Relaxed structures from a DFT study of a free-standing (011) film of 5 cation layers cut from polar orthorhombic (Pmn21) HfO2; indexed on a 3.4 × 5.1 × 3.8 Å cell, with 4 H2O taken up on each face per 43 Å² cell, faces named by its polarization as cut

They can include metastable forms, forms that only their symmetry keeps from distorting, and reference structures, such as a clean host or a free molecule. Many lattices were held, and may come from another functional. Learned potentials proposed many of the starting structures, and made any amorphous part.

A film (16 H, 20 Hf and 48 O atoms), relaxed in r2SCAN+rVV10:
84
Lattice="6.8114 0 0 3.4057 6.3776 0 0 0 34.8" pbc="T T F"
O 3.14 1.495 7.023
H 3.236 0.547 7.168
H 2.288 1.746 7.467
H 5.835 4.705 7.729
H 7.112 3.795 8.03
O 6.753 4.759 8.03
H 4.143 2.13 8.087
H 7.088 1.791 8.163
O 7.811 2.394 8.37
O 4.816 2.487 8.748
H 8.849 4.272 8.819
H 4.668 3.498 8.925
O 4.574 4.92 9.45
O 8.599 4.367 9.745
O 3.009 0.933 10.023
Hf 6.434 5.23 10.273
O 6.788 0.814 10.458
Hf 1.44 2.269 10.504
O 6.371 3.263 10.738
Hf 4.912 1.697 10.781
Hf 3.319 5.229 11.017
O 3.433 3.082 11.36
O 8.13 6.06 11.522
O 5.19 5.554 11.881
O 8.106 2.453 12.564
O 5.203 1.867 12.914
O 3.061 4.949 13.151
Hf 3.209 2.795 13.468
Hf 8.336 6.277 13.734
O 3.036 0.813 13.79
O 6.976 4.747 13.847
Hf 5.066 5.657 13.909
Hf 6.775 2.762 14.113
O 6.964 0.638 14.508
O 4.792 3.674 14.656
O 1.888 3.038 15.018
O 4.803 0.151 15.747
O 5.331 5.862 16.106
O 6.55 2.558 16.26
Hf 6.746 0.415 16.628
Hf 5.048 3.897 16.891
O 3.136 4.801 16.878
O 3.681 2.372 17.038
Hf 1.764 3.273 17.029
Hf 3.471 0.384 17.294
O 7.081 4.621 17.663
O 1.483 1.312 17.817
O 5.419 0.635 18.178
O 4.918 4.164 18.898
O 2.035 3.495 19.262
O 3.252 0.177 19.42
Hf 6.861 4.419 19.794
O 6.651 2.432 20.049
Hf 1.753 1.531 20.055
Hf 5.291 0.891 20.177
O 3.796 6.375 20.182
Hf 3.583 4.389 20.443
O 3.794 2.241 20.79
O 8.411 5.314 20.986
O 5.529 4.68 21.35
O 1.641 1.776 22.065
O 5.543 1.116 22.382
O 3.344 4.129 22.548
Hf 3.618 2.021 22.91
Hf 8.737 5.505 23.201
O 3.424 0.048 23.344
O 7.328 3.975 23.335
Hf 5.369 4.889 23.351
Hf 7.08 1.983 23.593
O 3.86 6.268 23.85
O 5.1 2.955 24.052
O 2.267 2.157 24.574
H 2.285 2.99 25.069
O 8.725 5.149 25.282
H 2.673 0 25.394
H 7.847 4.921 25.618
O 5.855 5.454 25.609
O 6.697 2.023 25.827
H 5.768 2.301 25.832
H 5.029 5.538 26.152
H 9.634 5.588 26.227
H 6.8 1.165 26.324
O 3.575 5.995 26.876
H 3.351 5.752 27.777

A film (16 H, 20 Hf and 48 O atoms), relaxed in r2SCAN+rVV10:
84
Lattice="6.8114 0 0 3.4057 6.3776 0 0 0 33.8" pbc="T T F"
H 3.043 2.897 6.992
O 3.278 2.797 7.918
H 2.633 2.115 8.298
H 4.865 2.197 8.288
H 6.31 2.747 8.505
O 6.46 5.273 8.54
H 6.07 6.2 8.568
O 5.746 1.985 8.692
H 0.808 1.031 8.811
H 5.657 4.752 8.76
O 1.732 1.08 9.087
H 2.459 4.346 9.101
O 9.089 4.973 9.815
O 5.113 4.142 10.358
O 3.89 0.819 10.523
O 7.37 3.054 10.764
Hf 7.106 5.093 10.761
Hf 5.372 2.174 11.025
O 6.777 0.67 11.247
Hf 1.917 1.541 11.171
Hf 3.615 5.051 11.464
O 3.335 2.939 11.802
O 5.562 5.962 11.995
O 8.411 5.178 12.32
O 5.555 2.553 13.001
O 1.597 1.808 13.37
O 3.789 4.865 13.586
Hf 3.581 2.724 13.915
O 3.817 0.729 14.077
Hf 5.291 6.225 14.178
Hf 8.565 5.576 14.314
O 6.641 4.699 14.429
Hf 6.866 2.7 14.576
O 6.657 0.568 14.926
O 2.04 3.609 15.107
O 4.907 2.876 15.477
O 2.033 0.206 16.165
O 8.302 5.831 16.534
O 7.086 2.516 16.714
Hf 6.879 0.379 17.058
O 3.701 4.76 17.247
Hf 8.584 3.868 17.328
Hf 5.056 3.232 17.471
O 3.133 2.349 17.552
Hf 3.356 0.352 17.729
O 6.55 4.592 18.092
O 5.342 1.269 18.257
O 1.394 0.555 18.611
O 8.722 4.173 19.328
O 4.789 3.471 19.698
O 3.569 0.159 19.857
Hf 6.776 4.4 20.231
Hf 5.071 1.507 20.488
O 6.99 2.411 20.468
Hf 1.533 0.866 20.602
O 9.841 6.358 20.628
Hf 3.24 4.373 20.882
O 3.026 2.222 21.229
O 5.226 5.292 21.412
O 8.103 4.674 21.787
O 5.183 1.731 22.502
O 1.279 1.065 22.804
O 3.479 4.117 22.983
Hf 3.211 1.998 23.338
Hf 4.904 5.482 23.628
O 6.291 3.949 23.713
Hf 8.255 4.886 23.796
O 3.4 0.04 23.854
Hf 6.572 1.965 24.018
O 9.765 6.247 24.329
O 1.704 2.919 24.415
O 4.556 2.244 25.035
H 4.619 3.152 25.392
O 4.981 5.096 25.714
H 6.663 4.934 26.072
O 7.652 4.887 26.062
H 4.163 5.367 26.144
O 6.966 1.97 26.246
H 3.265 1.535 26.255
H 7.824 3.975 26.334
H 2.435 0.253 26.491
H 1.101 1.681 26.498
O 2.542 1.169 26.808
H 6.318 1.47 26.754

A film (16 H, 20 Hf and 48 O atoms), relaxed in r2SCAN+rVV10:
84
Lattice="6.8114 0 0 3.4057 6.3776 0 0 0 34.5" pbc="T T F"
H 5.587 4.727 7.006
H 3.377 0.358 7.518
O 3.502 1.331 7.54
O 6.169 5.066 7.692
H 2.71 1.632 8.05
H 4.535 1.694 8.453
H 5.669 4.982 8.526
H 7.452 1.898 8.848
O 5.243 2.03 9.167
O 1.53 2.051 9.2
H 5.146 3.014 9.303
H 8.449 3.539 9.596
O 5.121 4.354 10.21
O 8.494 4.372 10.174
O 3.412 0.275 10.506
O 6.79 0.271 10.538
Hf 1.705 1.326 11.134
Hf 5.099 1.306 11.183
Hf 3.442 4.721 11.29
Hf 6.769 4.73 11.318
O 3.376 2.618 11.458
O 6.812 2.602 11.644
O 8.498 5.837 12.242
O 5.107 5.866 12.257
O 1.729 1.744 13.441
O 5.058 1.765 13.395
O 3.412 4.378 13.412
O 6.789 4.416 13.441
Hf 6.801 2.482 14.183
Hf 3.395 2.499 14.289
Hf 5.096 5.605 14.274
Hf 8.508 5.576 14.25
O 6.781 0.272 14.714
O 3.418 0.235 14.844
O 5.091 3.725 15.178
O 8.514 3.725 15.183
O 6.798 2.238 16.32
O 3.402 2.243 16.361
O 5.057 5.9 16.558
O 8.548 5.853 16.614
Hf 3.396 0.339 17.229
Hf 5.104 3.477 17.205
Hf 8.508 3.535 17.238
Hf 6.802 0.41 17.283
O 6.776 4.458 17.746
O 3.431 4.362 17.923
O 1.684 1.643 18.129
O 5.115 1.637 18.174
O 3.369 0.1 19.316
O 6.825 0.114 19.342
O 8.433 3.813 19.594
O 5.183 3.732 19.714
Hf 1.699 1.367 20.151
Hf 5.135 1.493 20.249
Hf 3.393 4.552 20.284
Hf 6.808 4.699 20.334
O 3.36 2.348 20.607
O 6.892 2.223 20.986
O 8.508 5.965 21.14
O 5.103 5.949 21.229
O 3.296 4.272 22.368
O 6.816 4.412 22.418
O 5.026 1.981 22.575
O 1.81 1.715 22.858
Hf 8.563 5.601 23.111
Hf 6.804 2.496 23.315
Hf 5.207 5.913 23.285
O 6.737 0.286 23.617
Hf 3.453 2.553 23.654
O 3.608 0.256 23.854
O 5.028 4.054 24.325
O 8.53 3.896 24.383
H 5.175 4.07 25.276
O 6.615 2.211 25.416
H 8.409 3.965 25.361
O 1.666 0.167 25.57
H 0.888 0.768 25.645
H 2.441 0.758 25.744
H 5.737 1.908 25.696
O 3.547 2.156 25.668
H 3.2 2.774 26.322
H 7.413 3.046 26.571
O 8.12 3.621 26.991
H 7.667 4.303 27.494

A film (16 H, 20 Hf and 48 O atoms), relaxed in r2SCAN+rVV10:
84
Lattice="6.8114 0 0 3.4057 6.3776 0 0 0 35.3" pbc="T T F"
H 3.018 2.892 6.986
O 3.254 2.788 7.912
H 2.61 2.104 8.289
H 4.843 2.188 8.279
H 6.289 2.736 8.5
O 6.439 5.262 8.53
H 6.049 6.188 8.558
O 5.723 1.975 8.684
H 0.784 1.019 8.801
H 5.635 4.741 8.751
O 1.709 1.067 9.078
H 2.435 4.336 9.094
O 9.066 4.964 9.807
O 5.09 4.133 10.349
O 3.867 0.808 10.514
O 7.347 3.043 10.753
Hf 7.083 5.082 10.752
Hf 5.348 2.165 11.016
O 6.753 0.66 11.24
Hf 1.894 1.531 11.161
Hf 3.592 5.041 11.455
O 3.313 2.929 11.791
O 5.539 5.952 11.987
O 8.387 5.165 12.313
O 5.534 2.548 12.99
O 1.575 1.8 13.36
O 3.767 4.856 13.577
Hf 3.559 2.716 13.905
O 3.796 0.719 14.061
Hf 5.269 6.217 14.168
Hf 8.544 5.568 14.306
O 6.618 4.691 14.426
Hf 6.844 2.691 14.565
O 6.637 0.559 14.915
O 2.019 3.6 15.097
O 4.885 2.861 15.466
O 2.014 0.208 16.154
O 8.282 5.826 16.523
O 7.066 2.51 16.704
Hf 6.86 0.373 17.048
O 3.684 4.753 17.224
Hf 8.565 3.863 17.317
O 3.113 2.344 17.549
Hf 5.037 3.226 17.458
Hf 3.335 0.347 17.718
O 6.531 4.587 18.078
O 5.322 1.262 18.245
O 1.374 0.54 18.605
O 8.707 4.182 19.314
O 4.771 3.468 19.681
O 3.551 0.154 19.848
Hf 6.757 4.397 20.215
O 6.975 2.407 20.44
Hf 5.052 1.504 20.469
Hf 1.518 0.863 20.596
O 9.822 6.357 20.631
Hf 3.228 4.369 20.869
O 3.01 2.221 21.223
O 5.208 5.287 21.4
O 8.089 4.652 21.771
O 5.172 1.747 22.477
O 1.258 1.072 22.802
O 3.46 4.124 22.977
Hf 3.201 2.002 23.342
Hf 4.883 5.49 23.629
O 6.283 3.956 23.709
O 3.396 0.036 23.779
Hf 8.237 4.882 23.769
Hf 6.533 1.968 23.994
O 9.734 6.248 24.328
O 1.696 2.92 24.446
O 4.576 2.226 24.987
H 4.587 3.092 25.426
O 5.033 5.177 25.702
H 6.509 5.146 26.02
O 7.527 4.948 26.058
H 1.156 1.816 26.249
O 7.01 1.954 26.259
H 7.551 4.004 26.28
H 4.327 5.494 26.277
H 6.59 1.183 26.736
H 8.727 5.798 26.876
O 9.485 6.167 27.399
H 9.193 6.17 28.314

A film (16 H, 20 Hf and 48 O atoms), relaxed in r2SCAN+rVV10:
84
Lattice="6.8114 0 0 3.4057 6.3776 0 0 0 34.9" pbc="T T F"
H 4.446 5.01 7.022
O 3.052 0.935 7.152
H 6.288 6.357 7.204
O 5.287 4.694 7.369
H 2.355 1.367 7.706
H 4.23 1.519 7.911
H 4.968 2.942 7.853
O 4.875 2.142 8.405
H 5.211 4.709 8.358
H 7.282 1.919 8.51
O 1.344 2.181 8.831
H 8.107 4.05 9.116
O 8.128 4.944 9.523
O 5.1 4.349 9.996
O 6.391 0.841 10.273
O 3.458 0.755 10.622
Hf 4.893 2.302 10.633
Hf 3.153 5.208 10.634
O 2.955 3.186 10.745
Hf 1.542 1.687 10.84
Hf 6.659 5.184 11.138
O 6.89 3.069 11.461
O 4.763 6.106 11.733
O 8.608 5.378 12.077
O 4.726 2.534 12.686
O 1.836 1.913 13.081
O 6.466 4.96 13.276
Hf 6.661 2.812 13.595
O 6.454 0.823 13.872
Hf 4.97 6.326 13.899
O 3.613 4.778 14.05
Hf 8.491 5.672 14.079
Hf 3.404 2.79 14.258
O 3.585 0.655 14.652
O 8.214 3.705 14.822
O 5.346 3.011 15.169
O 1.415 0.236 15.901
O 8.766 5.906 16.261
O 3.176 2.596 16.409
Hf 3.368 0.459 16.784
Hf 8.485 3.936 17.041
O 6.565 4.84 16.993
O 7.119 2.419 17.239
Hf 5.201 3.313 17.175
Hf 6.9 0.426 17.453
O 3.703 4.662 17.809
O 4.914 1.354 17.972
O 2.045 0.652 18.331
O 8.351 4.229 19.048
O 5.466 3.551 19.42
O 6.686 0.225 19.577
Hf 3.475 4.468 19.952
Hf 5.183 1.584 20.207
O 3.265 2.479 20.176
O 3.821 0.049 20.344
Hf 1.91 0.947 20.322
Hf 7.031 4.439 20.601
O 7.216 2.288 20.945
O 5.032 5.367 21.142
O 8.969 4.719 21.516
O 5.051 1.827 22.215
O 2.158 1.153 22.506
O 6.772 4.179 22.705
Hf 7.031 2.075 23.064
Hf 5.341 5.569 23.28
O 6.845 0.107 23.521
O 3.982 4.027 23.456
Hf 8.804 4.943 23.556
Hf 3.683 2.046 23.75
O 7.257 6.293 24.026
O 1.747 2.962 24.151
O 5.651 2.333 24.711
H 5.843 1.787 25.489
O 5.057 5.555 25.534
O 9.42 5.018 25.712
H 4.042 5.28 25.661
H 5.592 4.832 25.888
H 2.528 1.127 26.041
O 3.238 1.79 26.011
H 2.468 4.125 26.048
H 4.006 1.354 26.472
H 9.021 6.168 26.546
O 5.4 0.697 26.997
H 5.774 0.69 27.878

A film (16 H, 20 Hf and 48 O atoms), relaxed in r2SCAN+rVV10:
84
Lattice="6.8114 0 0 3.4057 6.3776 0 0 0 34.7" pbc="T T F"
O 6.565 1.501 6.994
H 6.661 0.552 7.132
H 5.713 1.749 7.441
H 9.259 4.704 7.705
H 3.725 3.793 8.007
O 3.365 4.758 8.007
H 3.703 1.788 8.139
H 7.567 2.131 8.064
O 4.425 2.393 8.346
O 1.427 2.487 8.727
H 5.46 4.269 8.797
H 8.091 3.499 8.905
O 7.997 4.918 9.427
O 5.21 4.365 9.723
O 6.432 0.931 10.001
Hf 3.046 5.229 10.25
O 3.4 0.812 10.434
Hf 4.863 2.268 10.482
O 2.983 3.262 10.717
Hf 1.523 1.696 10.759
Hf 6.742 5.227 10.995
O 6.856 3.08 11.337
O 4.742 6.059 11.5
O 8.613 5.552 11.858
O 4.718 2.45 12.543
O 1.814 1.866 12.892
O 6.485 4.947 13.129
Hf 6.631 2.794 13.447
Hf 4.947 6.275 13.71
O 6.459 0.811 13.768
O 3.587 4.744 13.823
Hf 8.49 5.655 13.886
Hf 3.387 2.76 14.091
O 3.576 0.636 14.484
O 8.215 3.672 14.635
O 5.312 3.037 14.998
O 1.415 0.145 15.722
O 8.754 5.858 16.083
O 3.161 2.555 16.238
Hf 3.358 0.412 16.603
Hf 8.472 3.893 16.868
O 6.56 4.798 16.861
O 7.103 2.368 17.016
Hf 5.187 3.272 17.012
Hf 6.893 0.38 17.27
O 3.689 4.617 17.643
O 4.906 1.309 17.795
O 2.028 0.634 18.147
O 8.343 4.151 18.88
O 5.456 3.494 19.249
O 6.676 0.173 19.397
Hf 3.463 4.414 19.781
Hf 5.172 1.526 20.033
O 3.259 2.426 20.019
Hf 1.899 0.894 20.143
O 7.213 6.368 20.148
Hf 7.021 4.383 20.428
O 7.205 2.231 20.774
O 5.023 5.315 20.966
O 8.955 4.677 21.342
O 5.043 1.759 22.043
O 2.149 1.094 22.332
O 6.76 4.121 22.53
Hf 7.021 2.016 22.89
Hf 5.331 5.512 23.106
O 3.971 3.968 23.275
O 0.026 0.05 23.356
Hf 8.794 4.886 23.383
Hf 3.673 1.988 23.575
O 7.247 6.234 23.854
O 1.737 2.905 23.977
O 5.64 2.278 24.537
H 5.833 1.732 25.315
O 5.05 5.488 25.361
O 9.41 4.958 25.539
H 4.035 5.216 25.488
H 5.582 4.76 25.71
O 3.228 1.732 25.838
H 2.52 1.068 25.868
H 2.456 4.065 25.876
H 3.998 1.296 26.298
H 9.013 6.111 26.373
O 5.393 0.64 26.823
H 5.765 0.631 27.706

A film (16 H, 20 Hf and 48 O atoms), relaxed in r2SCAN+rVV10:
84
Lattice="6.8114 0 0 3.4057 6.3776 0 0 0 34.6" pbc="T T F"
O 6.562 1.519 6.978
H 6.657 0.57 7.117
H 5.71 1.767 7.424
H 9.257 4.722 7.69
H 7.564 2.149 8.049
H 3.722 3.81 7.991
O 3.363 4.776 7.991
H 3.7 1.807 8.123
O 4.421 2.411 8.33
O 1.424 2.505 8.712
H 5.457 4.286 8.781
H 8.087 3.517 8.889
O 7.995 4.935 9.411
O 5.208 4.382 9.708
O 6.429 0.948 9.984
Hf 3.044 5.246 10.234
O 3.396 0.829 10.416
Hf 4.86 2.284 10.467
Hf 1.52 1.713 10.743
O 2.98 3.279 10.703
Hf 6.739 5.245 10.978
O 6.853 3.097 11.322
O 4.739 6.077 11.483
O 8.609 5.573 11.842
O 4.716 2.463 12.528
O 1.811 1.882 12.877
O 6.482 4.965 13.112
Hf 6.628 2.811 13.432
Hf 4.944 6.291 13.694
O 6.456 0.829 13.761
O 3.582 4.761 13.798
Hf 8.487 5.671 13.87
Hf 3.384 2.778 14.075
O 3.574 0.653 14.469
O 8.212 3.69 14.619
O 5.307 3.064 14.981
O 1.414 0.148 15.707
O 8.751 5.871 16.068
O 3.159 2.573 16.22
Hf 3.357 0.428 16.586
Hf 8.469 3.907 16.856
O 6.56 4.817 16.863
O 7.097 2.383 16.987
Hf 5.184 3.29 16.997
Hf 6.89 0.396 17.251
O 3.686 4.632 17.635
O 4.904 1.327 17.776
O 2.024 0.67 18.124
O 8.344 4.142 18.871
O 5.453 3.502 19.237
O 6.677 0.186 19.376
Hf 3.458 4.426 19.774
Hf 5.172 1.535 20.016
O 3.262 2.441 20.039
O 3.8 0.001 20.1
Hf 1.899 0.906 20.12
Hf 7.021 4.398 20.416
O 7.206 2.242 20.759
O 5.025 5.329 20.948
O 8.942 4.728 21.325
O 5.061 1.717 22.033
O 2.137 1.092 22.31
O 6.76 4.117 22.519
Hf 7.024 2.012 22.869
Hf 5.328 5.507 23.093
O 3.943 3.955 23.167
O 0.054 0.058 23.435
Hf 8.791 4.892 23.383
Hf 3.659 1.988 23.538
O 7.239 6.253 23.827
O 1.731 2.903 23.962
O 5.637 2.337 24.527
H 5.822 1.758 25.288
H 5.452 4.083 25.277
O 5.168 5.027 25.294
H 4.159 4.971 25.443
O 9.391 4.936 25.511
O 3.289 1.804 25.808
H 2.491 1.274 25.932
H 2.345 4.082 25.89
H 4.031 1.292 26.251
H 9.035 6.096 26.28
O 5.419 0.648 26.72
H 5.742 0.637 27.622
